Relaxed structures from a DFT study of Zn on Co's site at the basal ⟨a⟩ edge dislocation in Co (P63/mmc)

They can include metastable forms and reference structures, such as a clean host or a free molecule. Learned potentials proposed many of the starting structures, and made any amorphous part.

The defect in the dipole's cell (Co743Zn, net moment 1232.7 μB), relaxed in RPBE with the first 504 atoms held:
744
Lattice="39.1538 0 0 0.0682 24.4975 2.1788 0 0 8.7151" pbc="T T T"
Co 9.427 5.296 0.511
Co 12.111 5.293 0.528
Co 4.012 5.225 0.642
Co 6.728 5.303 0.561
Co 14.832 5.261 0.603
Co 19.924 0.987 0.742
Co 1.569 1.085 0.725
Co 17.309 1.12 0.718
Co 4.181 1.202 0.7
Co 14.694 1.227 0.691
Co 6.795 1.272 0.68
Co 9.428 1.291 0.673
Co 12.07 1.279 0.676
Co 25.227 4.828 0.71
Co 27.77 4.785 0.712
Co 30.311 4.782 0.713
Co 32.853 4.818 0.712
Co 22.678 4.904 0.705
Co 35.397 4.888 0.71
Co 20.113 5.01 0.694
Co 37.952 4.985 0.704
Co 1.378 5.101 0.686
Co 17.511 5.135 0.667
Co 27.724 0.73 0.791
Co 25.126 0.775 0.777
Co 22.529 0.862 0.76
Co 5.88 9.446 0.857
Co 10.704 9.447 0.927
Co 8.297 9.457 0.914
Co 13.114 9.45 0.887
Co 8.098 3.301 1.234
Co 10.758 3.294 1.22
Co 2.815 3.167 1.345
Co 16.056 3.208 1.316
Co 5.452 3.277 1.287
Co 13.414 3.287 1.257
Co 29.032 2.748 1.447
Co 23.881 2.838 1.432
Co 26.457 2.773 1.443
Co 31.605 2.765 1.446
Co 34.178 2.823 1.438
Co 21.295 2.939 1.408
Co 36.756 2.914 1.421
Co 0.197 3.033 1.391
Co 18.688 3.068 1.37
Co 26.546 6.84 1.409
Co 29.05 6.818 1.407
Co 31.555 6.834 1.409
Co 24.046 6.899 1.417
Co 34.058 6.886 1.416
Co 21.556 6.989 1.432
Co 36.555 6.968 1.428
Co 39.034 7.077 1.449
Co 24.162 10.996 1.392
Co 21.711 11.099 1.433
Co 21.816 15.221 1.413
Co 19.091 7.109 1.463
Co 2.326 7.209 1.496
Co 16.668 7.256 1.538
Co 19.27 11.233 1.478
Co 16.831 11.371 1.524
Co 19.377 15.364 1.459
Co 16.923 15.485 1.489
Co 7.018 15.61 1.521
Co 9.498 15.634 1.53
Co 11.977 15.621 1.527
Co 14.454 15.571 1.511
Co 4.726 7.351 1.606
Co 4.603 11.448 1.552
Co 7.053 11.51 1.598
Co 9.497 11.519 1.625
Co 11.937 11.513 1.614
Co 14.385 11.471 1.573
Co 7.105 7.394 1.748
Co 14.284 7.38 1.679
Co 9.499 7.357 1.81
Co 11.901 7.366 1.789
Co 8.084 5.301 2.708
Co 10.768 5.293 2.689
Co 13.466 5.29 2.739
Co 2.685 5.163 2.847
Co 16.184 5.202 2.819
Co 5.364 5.279 2.782
Co 24.104 8.946 2.848
Co 26.58 8.887 2.831
Co 24.179 13.047 2.793
Co 21.736 13.16 2.842
Co 21.909 17.282 2.842
Co 23.828 0.813 2.948
Co 21.228 0.921 2.93
Co 0.264 1.021 2.915
Co 2.875 1.147 2.892
Co 18.617 1.054 2.909
Co 5.487 1.244 2.867
Co 16.001 1.18 2.883
Co 8.109 1.286 2.854
Co 10.75 1.288 2.852
Co 13.384 1.26 2.861
Co 26.499 4.802 2.89
Co 29.041 4.779 2.891
Co 31.582 4.795 2.891
Co 34.124 4.849 2.89
Co 23.953 4.862 2.887
Co 36.673 4.933 2.886
Co 0.084 5.042 2.875
Co 21.398 4.954 2.88
Co 18.818 5.07 2.862
Co 21.639 9.041 2.872
Co 19.189 9.169 2.905
Co 2.234 9.27 2.934
Co 19.297 13.301 2.887
Co 16.854 13.429 2.932
Co 19.474 17.422 2.902
Co 17 17.535 2.927
Co 14.507 17.618 2.94
Co 6.996 17.656 2.944
Co 9.501 17.681 2.947
Co 12.005 17.668 2.946
Co 17.234 21.588 2.938
Co 4.356 21.657 2.92
Co 6.929 21.723 2.91
Co 12.077 21.736 2.91
Co 14.652 21.68 2.919
Co 9.502 21.751 2.907
Co 26.424 0.747 2.964
Co 16.754 9.315 2.956
Co 4.665 9.403 2.997
Co 14.325 9.43 3.032
Co 4.591 13.5 2.958
Co 14.402 13.522 2.971
Co 7.047 13.562 2.987
Co 9.499 13.581 2.998
Co 11.949 13.57 2.994
Co 22.46 21.324 3.022
Co 19.834 21.465 2.972
Co 9.501 9.449 3.107
Co 7.091 9.462 3.068
Co 11.908 9.45 3.091
Co 6.774 3.299 3.437
Co 9.428 3.297 3.399
Co 12.088 3.293 3.412
Co 1.503 3.099 3.549
Co 17.375 3.14 3.523
Co 4.133 3.23 3.496
Co 14.736 3.26 3.465
Co 25.169 2.801 3.617
Co 27.744 2.755 3.625
Co 30.319 2.752 3.626
Co 32.892 2.789 3.622
Co 22.59 2.884 3.6
Co 35.466 2.864 3.609
Co 19.995 3.001 3.57
Co 38.051 2.971 3.586
Co 27.798 6.824 3.586
Co 30.302 6.821 3.586
Co 22.799 6.94 3.602
Co 25.295 6.865 3.591
Co 32.807 6.855 3.591
Co 35.308 6.923 3.6
Co 20.319 7.046 3.622
Co 37.798 7.02 3.615
Co 1.109 7.141 3.646
Co 22.936 11.042 3.591
Co 25.389 10.961 3.555
Co 20.49 11.164 3.634
Co 23.031 15.149 3.56
Co 20.598 15.294 3.617
Co 15.861 19.616 3.647
Co 5.689 19.667 3.643
Co 8.231 19.712 3.642
Co 10.772 19.718 3.642
Co 13.314 19.685 3.644
Co 21.213 23.411 3.63
Co 18.601 23.545 3.607
Co 3.012 23.633 3.595
Co 5.606 23.722 3.579
Co 13.402 23.739 3.573
Co 15.998 23.662 3.589
Co 8.2 23.768 3.565
Co 10.802 23.773 3.561
Co 17.873 7.18 3.671
Co 3.531 7.281 3.721
Co 18.051 11.304 3.68
Co 3.38 11.396 3.708
Co 15.61 11.429 3.727
Co 18.152 15.428 3.654
Co 15.69 15.533 3.68
Co 5.779 15.585 3.692
Co 8.258 15.627 3.706
Co 10.738 15.632 3.709
Co 13.216 15.601 3.699
Co 23.664 19.266 3.73
Co 21.01 19.397 3.677
Co 18.421 19.517 3.656
Co 23.829 23.294 3.657
Co 15.473 7.331 3.782
Co 5.828 11.487 3.755
Co 8.277 11.519 3.794
Co 10.717 11.517 3.803
Co 13.16 11.499 3.775
Co 5.916 7.396 3.861
Co 13.095 7.382 3.925
Co 8.299 7.373 3.97
Co 10.701 7.354 3.988
Co 6.728 5.302 4.919
Co 9.427 5.296 4.868
Co 12.111 5.294 4.886
Co 14.694 1.227 5.049
Co 6.795 1.272 5.037
Co 9.428 1.291 5.031
Co 12.07 1.279 5.034
Co 1.378 5.101 5.043
Co 17.511 5.135 5.024
Co 4.011 5.226 4.999
Co 14.831 5.261 4.96
Co 25.342 8.911 5.017
Co 27.82 8.871 5.004
Co 22.87 8.989 5.038
Co 22.956 13.097 4.997
Co 20.517 13.23 5.044
Co 23.109 17.205 4.966
Co 27.724 0.73 5.149
Co 25.126 0.775 5.135
Co 22.529 0.862 5.118
Co 19.924 0.987 5.099
Co 1.569 1.085 5.083
Co 17.309 1.12 5.075
Co 4.181 1.202 5.058
Co 25.227 4.828 5.067
Co 27.77 4.785 5.07
Co 30.311 4.782 5.07
Co 32.853 4.818 5.07
Co 22.678 4.904 5.063
Co 35.397 4.888 5.068
Co 20.113 5.01 5.052
Co 37.952 4.985 5.061
Co 20.412 9.102 5.065
Co 1.014 9.201 5.09
Co 17.97 9.241 5.106
Co 3.45 9.34 5.14
Co 18.077 13.368 5.088
Co 15.628 13.481 5.131
Co 20.697 17.355 5.057
Co 18.241 17.482 5.096
Co 5.744 17.63 5.119
Co 13.257 17.647 5.123
Co 15.755 17.58 5.113
Co 8.248 17.673 5.125
Co 10.753 17.679 5.126
Co 18.531 21.53 5.132
Co 15.941 21.639 5.106
Co 5.642 21.695 5.093
Co 8.215 21.742 5.087
Co 10.789 21.749 5.087
Co 13.364 21.713 5.092
Co 5.88 9.446 5.214
Co 15.539 9.382 5.171
Co 13.114 9.45 5.245
Co 5.819 13.536 5.153
Co 8.274 13.576 5.174
Co 10.724 13.579 5.176
Co 13.175 13.552 5.164
Co 23.78 21.263 5.231
Co 21.144 21.395 5.174
Co 10.704 9.447 5.285
Co 8.297 9.457 5.272
Co 5.452 3.278 5.645
Co 8.099 3.301 5.591
Co 10.759 3.294 5.577
Co 13.414 3.287 5.615
Co 0.197 3.033 5.748
Co 18.688 3.068 5.727
Co 2.815 3.167 5.703
Co 16.056 3.208 5.674
Co 24.162 10.996 5.749
Co 6.902 23.75 5.75
Co 9.5 23.775 5.739
Co 12.103 23.761 5.744
Co 29.031 2.748 5.805
Co 23.881 2.838 5.789
Co 26.457 2.773 5.801
Co 31.605 2.765 5.803
Co 34.178 2.823 5.795
Co 21.295 2.939 5.766
Co 36.756 2.914 5.778
Co 26.546 6.84 5.767
Co 29.05 6.818 5.765
Co 31.555 6.834 5.767
Co 24.046 6.899 5.774
Co 34.058 6.886 5.774
Co 21.556 6.989 5.789
Co 36.555 6.968 5.786
Co 19.091 7.109 5.82
Co 39.034 7.077 5.806
Co 21.711 11.099 5.791
Co 19.27 11.233 5.835
Co 21.816 15.221 5.771
Co 19.377 15.364 5.816
Co 16.923 15.485 5.847
Co 19.71 19.459 5.843
Co 17.138 19.57 5.829
Co 6.96 19.694 5.821
Co 9.501 19.72 5.82
Co 12.043 19.706 5.822
Co 14.587 19.655 5.824
Co 22.522 23.348 5.822
Co 25.137 23.254 5.847
Co 19.906 23.478 5.797
Co 17.298 23.608 5.777
Co 4.309 23.683 5.766
Co 14.7 23.706 5.76
Co 2.326 7.209 5.854
Co 16.668 7.256 5.895
Co 4.603 11.448 5.91
Co 16.831 11.371 5.882
Co 14.385 11.471 5.93
Co 7.018 15.61 5.879
Co 9.498 15.634 5.888
Co 11.977 15.621 5.884
Co 14.454 15.571 5.869
Co 22.325 19.331 5.877
Co 4.726 7.352 5.964
Co 14.284 7.38 6.036
Co 7.053 11.51 5.956
Co 9.497 11.519 5.982
Co 11.937 11.513 5.972
Co 7.105 7.393 6.106
Co 11.901 7.366 6.147
Co 9.498 7.357 6.167
Co 10.768 5.293 7.047
Co 5.364 5.28 7.14
Co 8.084 5.301 7.065
Co 13.467 5.29 7.097
Co 2.875 1.147 7.249
Co 5.487 1.244 7.225
Co 16.001 1.18 7.24
Co 8.109 1.286 7.211
Co 10.75 1.288 7.21
Co 13.385 1.26 7.218
Co 26.499 4.802 7.247
Co 29.041 4.779 7.249
Co 31.582 4.795 7.249
Co 34.124 4.849 7.248
Co 23.953 4.862 7.244
Co 36.673 4.933 7.244
Co 0.084 5.042 7.233
Co 21.398 4.954 7.237
Co 18.818 5.07 7.22
Co 2.685 5.163 7.205
Co 16.184 5.202 7.176
Co 24.104 8.946 7.205
Co 26.58 8.887 7.188
Co 21.639 9.041 7.229
Co 24.179 13.047 7.151
Co 21.736 13.16 7.199
Co 19.297 13.3 7.245
Co 21.909 17.282 7.2
Co 26.424 0.747 7.322
Co 23.828 0.813 7.305
Co 21.228 0.921 7.288
Co 0.264 1.021 7.273
Co 18.617 1.054 7.266
Co 19.189 9.169 7.262
Co 2.234 9.27 7.291
Co 16.754 9.314 7.314
Co 16.854 13.429 7.289
Co 4.591 13.5 7.315
Co 14.402 13.522 7.328
Co 7.047 13.562 7.345
Co 19.474 17.422 7.259
Co 17.001 17.535 7.285
Co 14.507 17.618 7.297
Co 6.996 17.656 7.302
Co 9.501 17.681 7.305
Co 12.005 17.668 7.304
Co 19.834 21.465 7.33
Co 17.234 21.588 7.296
Co 4.356 21.658 7.278
Co 6.929 21.723 7.268
Co 12.077 21.736 7.267
Co 14.652 21.68 7.276
Co 9.502 21.751 7.265
Co 4.665 9.403 7.354
Co 14.325 9.43 7.389
Co 7.091 9.461 7.426
Co 11.908 9.45 7.449
Co 9.499 13.581 7.356
Co 11.949 13.57 7.351
Co 22.461 21.324 7.38
Co 9.501 9.449 7.464
Co 6.773 3.299 7.794
Co 9.428 3.296 7.756
Co 12.088 3.293 7.769
Co 14.736 3.26 7.823
Co 19.995 3.001 7.927
Co 38.051 2.971 7.944
Co 1.503 3.099 7.906
Co 17.375 3.14 7.881
Co 4.133 3.23 7.853
Co 27.798 6.824 7.944
Co 30.302 6.821 7.944
Co 25.295 6.865 7.948
Co 32.807 6.855 7.948
Co 22.936 11.042 7.948
Co 25.389 10.961 7.912
Co 23.031 15.149 7.917
Co 5.605 23.722 7.937
Co 13.402 23.739 7.93
Co 15.998 23.662 7.947
Co 8.2 23.768 7.922
Co 10.802 23.773 7.919
Co 25.169 2.801 7.975
Co 27.744 2.755 7.982
Co 30.319 2.752 7.983
Co 32.892 2.789 7.979
Co 22.59 2.884 7.958
Co 35.466 2.864 7.967
Co 22.799 6.94 7.959
Co 35.308 6.923 7.958
Co 20.319 7.046 7.98
Co 37.798 7.02 7.973
Co 1.109 7.141 8.003
Co 17.873 7.18 8.028
Co 20.49 11.164 7.992
Co 18.051 11.304 8.037
Co 20.598 15.294 7.975
Co 18.152 15.428 8.011
Co 15.69 15.532 8.037
Co 5.779 15.585 8.049
Co 21.01 19.397 8.035
Co 18.421 19.517 8.013
Co 15.861 19.616 8.005
Co 5.689 19.667 8
Co 8.231 19.712 7.999
Co 10.772 19.718 8
Co 13.314 19.685 8.001
Co 23.829 23.294 8.014
Co 21.214 23.411 7.987
Co 18.601 23.545 7.965
Co 3.012 23.633 7.953
Co 3.531 7.281 8.078
Co 15.473 7.33 8.139
Co 3.38 11.396 8.066
Co 15.61 11.429 8.085
Co 5.828 11.487 8.112
Co 13.16 11.5 8.132
Co 8.258 15.627 8.063
Co 10.738 15.632 8.067
Co 13.216 15.601 8.056
Co 23.664 19.265 8.088
Co 5.916 7.397 8.218
Co 8.276 11.519 8.152
Co 10.717 11.517 8.16
Co 8.298 7.372 8.327
Co 10.701 7.354 8.346
Co 13.095 7.382 8.282
Co 23.109 17.205 9.323
Co 25.342 8.911 9.374
Co 27.82 8.871 9.362
Co 22.87 8.989 9.395
Co 20.412 9.102 9.423
Co 1.014 9.201 9.448
Co 22.956 13.097 9.354
Co 20.517 13.23 9.401
Co 18.077 13.368 9.446
Co 20.697 17.355 9.415
Co 5.642 21.695 9.45
Co 8.215 21.742 9.444
Co 10.789 21.749 9.444
Co 13.364 21.713 9.449
Co 17.97 9.241 9.464
Co 3.45 9.34 9.498
Co 15.539 9.382 9.529
Co 5.819 13.536 9.511
Co 15.628 13.481 9.489
Co 8.274 13.576 9.531
Co 10.724 13.579 9.534
Co 13.175 13.551 9.521
Co 18.241 17.482 9.453
Co 5.744 17.63 9.477
Co 13.257 17.647 9.48
Co 15.755 17.58 9.471
Co 8.248 17.673 9.482
Co 10.753 17.679 9.484
Co 21.144 21.395 9.532
Co 18.531 21.53 9.49
Co 15.941 21.639 9.463
Co 23.78 21.263 9.588
Co 17.298 23.608 10.134
Co 4.309 23.683 10.124
Co 6.902 23.75 10.108
Co 14.7 23.706 10.117
Co 9.5 23.776 10.097
Co 12.103 23.761 10.102
Co 22.325 19.33 10.234
Co 19.71 19.459 10.2
Co 17.138 19.57 10.187
Co 6.96 19.694 10.178
Co 9.501 19.72 10.178
Co 12.043 19.706 10.179
Co 14.587 19.655 10.181
Co 22.522 23.348 10.18
Co 25.137 23.254 10.204
Co 19.906 23.478 10.154
Co 38.115 0.957 0.746
Co 30.325 0.729 0.792
Co 32.923 0.764 0.78
Co 35.516 0.842 0.764
Co 24.246 15.089 1.342
Co 26.615 10.937 1.364
Co 29.066 10.919 1.356
Co 31.517 10.926 1.362
Co 33.972 10.974 1.384
Co 36.427 11.067 1.426
Co 36.334 15.193 1.408
Co 38.873 11.198 1.466
Co 2.16 11.332 1.507
Co 38.774 15.329 1.453
Co 2.075 15.454 1.482
Co 4.542 15.549 1.504
Co 29.076 17.147 2.537
Co 26.673 17.124 2.584
Co 31.437 17.109 2.582
Co 26.628 12.99 2.748
Co 29.07 12.98 2.728
Co 31.511 12.984 2.745
Co 24.298 17.137 2.714
Zn 33.864 17.146 2.699
Co 29.059 8.865 2.824
Co 31.538 8.879 2.829
Co 34.017 8.93 2.845
Co 33.966 13.008 2.787
Co 36.412 13.13 2.834
Co 36.289 17.244 2.833
Co 36.815 0.896 2.935
Co 36.489 9.017 2.866
Co 38.946 9.134 2.894
Co 38.851 13.264 2.878
Co 2.14 13.395 2.918
Co 38.688 17.389 2.901
Co 2.007 17.506 2.923
Co 4.495 17.596 2.936
Co 1.774 21.558 2.942
Co 29.024 0.724 2.972
Co 31.625 0.741 2.967
Co 34.219 0.797 2.951
Co 35.704 21.305 3.025
Co 38.327 21.434 2.977
Co 25.1 21.222 3.081
Co 27.749 21.205 3.127
Co 30.413 21.199 3.127
Co 33.055 21.224 3.09
Co 27.872 15.049 3.431
Co 30.278 15.047 3.431
Co 27.841 10.923 3.537
Co 30.29 10.92 3.536
Co 32.695 15.01 3.48
Co 25.459 15.054 3.483
Co 32.743 10.945 3.551
Co 35.202 11.014 3.585
Co 37.652 11.132 3.625
Co 35.128 15.09 3.562
Co 37.56 15.257 3.614
Co 0.849 15.395 3.647
Co 3.143 19.59 3.647
Co 36.956 23.386 3.637
Co 0.411 23.511 3.614
Co 0.94 11.265 3.665
Co 3.307 15.505 3.673
Co 37.144 19.368 3.682
Co 0.583 19.487 3.655
Co 26.447 23.228 3.675
Co 29.085 23.208 3.68
Co 31.719 23.226 3.677
Co 34.343 23.278 3.66
Co 26.386 19.205 3.81
Co 29.076 19.207 3.841
Co 31.768 19.188 3.811
Co 34.487 19.299 3.752
Co 27.873 17.139 4.728
Co 30.274 17.139 4.73
Co 25.487 17.112 4.819
Co 32.655 17.086 4.84
Co 25.404 13.011 4.948
Co 27.85 12.983 4.912
Co 30.289 12.978 4.912
Co 32.736 12.998 4.945
Co 30.298 8.868 5.003
Co 32.778 8.9 5.016
Co 35.254 8.968 5.035
Co 35.19 13.074 4.991
Co 37.631 13.196 5.037
Co 35.063 17.197 4.962
Co 30.325 0.728 5.149
Co 32.923 0.763 5.138
Co 35.516 0.841 5.122
Co 38.115 0.956 5.104
Co 37.719 9.073 5.058
Co 0.918 13.332 5.077
Co 3.365 13.452 5.117
Co 37.473 17.323 5.056
Co 0.765 17.451 5.091
Co 3.248 17.555 5.109
Co 0.477 21.498 5.136
Co 3.066 21.612 5.108
Co 34.386 21.249 5.242
Co 37.019 21.368 5.178
Co 26.423 21.207 5.287
Co 29.079 21.205 5.311
Co 31.74 21.197 5.287
Co 26.667 15.047 5.631
Co 31.482 15.038 5.631
Co 29.074 15.051 5.602
Co 26.615 10.937 5.722
Co 29.065 10.918 5.713
Co 31.516 10.929 5.72
Co 33.972 10.976 5.744
Co 24.245 15.088 5.699
Co 33.911 15.063 5.695
Co 36.427 11.07 5.783
Co 38.874 11.197 5.824
Co 36.341 15.194 5.766
Co 38.779 15.33 5.811
Co 2.076 15.454 5.84
Co 38.449 19.43 5.845
Co 1.866 19.541 5.829
Co 4.417 19.633 5.823
Co 33.032 23.243 5.847
Co 35.65 23.326 5.827
Co 38.262 23.447 5.804
Co 1.713 23.574 5.783
Co 2.16 11.332 5.865
Co 4.542 15.549 5.862
Co 35.837 19.309 5.889
Co 27.764 23.215 5.858
Co 30.406 23.211 5.858
Co 25.024 19.218 5.95
Co 27.735 19.205 6.013
Co 30.412 19.206 6.011
Co 33.129 19.202 5.95
Co 26.679 17.123 6.94
Co 29.078 17.144 6.899
Co 31.481 17.127 6.931
Co 26.629 12.99 7.105
Co 29.07 12.981 7.086
Co 31.513 12.982 7.103
Co 33.962 13.025 7.145
Co 24.3 17.137 7.072
Co 33.863 17.106 7.055
Co 29.059 8.865 7.181
Co 31.538 8.879 7.187
Co 34.017 8.931 7.204
Co 36.489 9.017 7.224
Co 36.41 13.13 7.191
Co 38.85 13.265 7.236
Co 36.253 17.252 7.191
Co 29.024 0.726 7.33
Co 31.625 0.74 7.323
Co 34.22 0.797 7.308
Co 36.815 0.896 7.292
Co 38.946 9.134 7.251
Co 2.14 13.396 7.276
Co 38.685 17.39 7.254
Co 2.003 17.506 7.281
Co 4.495 17.596 7.293
Co 38.327 21.433 7.335
Co 1.773 21.558 7.299
Co 25.1 21.222 7.438
Co 33.06 21.211 7.44
Co 35.702 21.301 7.387
Co 27.75 21.206 7.484
Co 30.405 21.207 7.483
Co 27.872 15.05 7.789
Co 30.279 15.045 7.787
Co 32.691 15.05 7.833
Co 25.459 15.054 7.84
Co 27.841 10.924 7.895
Co 30.29 10.919 7.893
Co 32.743 10.947 7.908
Co 35.2 11.019 7.941
Co 35.122 15.116 7.904
Co 37.651 11.132 7.982
Co 0.94 11.265 8.023
Co 37.555 15.26 7.97
Co 0.847 15.395 8.006
Co 3.307 15.506 8.03
Co 37.145 19.367 8.039
Co 0.583 19.486 8.014
Co 3.143 19.59 8.004
Co 26.447 23.228 8.033
Co 29.084 23.211 8.039
Co 31.723 23.223 8.033
Co 34.34 23.277 8.016
Co 36.955 23.382 7.994
Co 0.411 23.511 7.972
Co 34.479 19.243 8.089
Co 26.386 19.204 8.167
Co 29.071 19.206 8.202
Co 31.745 19.212 8.156
Co 27.874 17.139 9.088
Co 30.273 17.133 9.081
Co 32.665 17.135 9.148
Co 25.487 17.112 9.175
Co 25.404 13.011 9.305
Co 27.85 12.983 9.27
Co 30.291 12.978 9.269
Co 32.737 13.002 9.3
Co 35.189 13.071 9.347
Co 35.065 17.171 9.277
Co 30.298 8.867 9.361
Co 32.778 8.899 9.373
Co 35.255 8.969 9.392
Co 37.72 9.072 9.415
Co 37.629 13.196 9.394
Co 0.917 13.332 9.435
Co 37.468 17.322 9.406
Co 3.365 13.452 9.475
Co 0.764 17.451 9.451
Co 3.247 17.554 9.466
Co 37.015 21.363 9.538
Co 0.475 21.497 9.494
Co 3.066 21.611 9.466
Co 26.423 21.206 9.644
Co 31.733 21.21 9.642
Co 34.383 21.248 9.59
Co 29.08 21.205 9.67
Co 26.668 15.047 9.989
Co 31.487 15.044 9.98
Co 33.901 15.033 10.039
Co 29.077 15.05 9.96
Co 1.712 23.574 10.14
Co 35.824 19.294 10.239
Co 38.446 19.428 10.204
Co 1.866 19.54 10.187
Co 4.417 19.632 10.18
Co 27.763 23.214 10.216
Co 30.404 23.215 10.218
Co 33.035 23.244 10.206
Co 35.649 23.328 10.183
Co 38.26 23.445 10.161
Co 25.025 19.218 10.308
Co 33.093 19.259 10.3
Co 27.734 19.206 10.371
Co 30.419 19.201 10.367
